Relaxed surfaces of Er11Ni8Bi11 (C2)

Miller indices refer to the conventional cell with roughly a = 22.8 Å, b = 6.3 Å, c = 10.0 Å, beta = 105.4°. A slab's termination, or an adsorbate's site, needn't be the most stable one. Unless it was free, the lattice is the bulk crystal's, which may come from another functional.

A (001) slab with C added as an adsorbate (11 Bi, 1 C, 11 Er and 8 Ni atoms), relaxed in RPBE with the first 22 atoms held:
31
Lattice="6.4892 0 0 3.2446 11.7069 0 0 0 26.0512" pbc="T T F"
Bi 4.638 0.468 6.285
Er 1.416 0.391 6.729
Bi 4.86 9.406 8.141
Er 8.104 9.591 8.19
Ni 3.219 0.039 8.718
Er 4.874 2.215 9.02
Bi 1.628 2.416 9.022
Ni 3.277 4.519 9.69
Bi 8.134 6.749 9.81
Er 4.895 6.828 9.982
Ni 3.221 9.061 10.413
Er 4.856 11.342 10.905
Bi 8.101 11.284 10.913
Ni 6.455 1.837 11.317
Er 1.698 4.087 11.776
Bi 4.962 4.087 11.776
Ni 6.455 6.336 12.234
Er 8.101 8.539 12.646
Bi 4.856 8.597 12.639
Ni 6.465 10.819 13.138
Er 4.895 1.345 13.569
Bi 1.645 1.424 13.741
C 4.602 3.603 14.142
Ni 2.846 3.645 14.321
Bi 8.029 5.904 14.523
Er 4.886 5.909 14.621
Ni 3.194 8.166 14.874
Er 4.847 10.296 15.364
Bi 8.098 10.485 15.424
Er 7.877 7.841 16.886
Bi 4.605 7.758 17.321

A (001) slab (11 Bi, 11 Er and 8 Ni atoms), relaxed in RPBE with the first 22 atoms held:
30
Lattice="6.4892 0 0 3.2446 11.7069 0 0 0 26.0512" pbc="T T F"
Bi 4.638 0.468 6.285
Er 1.416 0.391 6.729
Bi 4.86 9.406 8.141
Er 8.104 9.591 8.19
Ni 3.219 0.039 8.718
Er 4.874 2.215 9.02
Bi 1.628 2.416 9.022
Ni 3.277 4.519 9.69
Bi 8.134 6.749 9.81
Er 4.895 6.828 9.982
Ni 3.221 9.061 10.413
Er 4.856 11.342 10.905
Bi 8.101 11.284 10.913
Ni 6.455 1.837 11.317
Er 1.698 4.087 11.776
Bi 4.962 4.087 11.776
Ni 6.455 6.336 12.234
Er 8.101 8.539 12.646
Bi 4.856 8.597 12.639
Ni 6.465 10.819 13.138
Er 4.895 1.345 13.569
Bi 1.645 1.424 13.741
Ni 3.278 3.654 13.862
Bi 1.626 5.754 14.532
Er 4.871 5.957 14.533
Ni 3.217 8.135 14.836
Er 4.859 10.294 15.358
Bi 8.104 10.477 15.413
Er 7.915 7.78 16.821
Bi 4.642 7.711 17.267
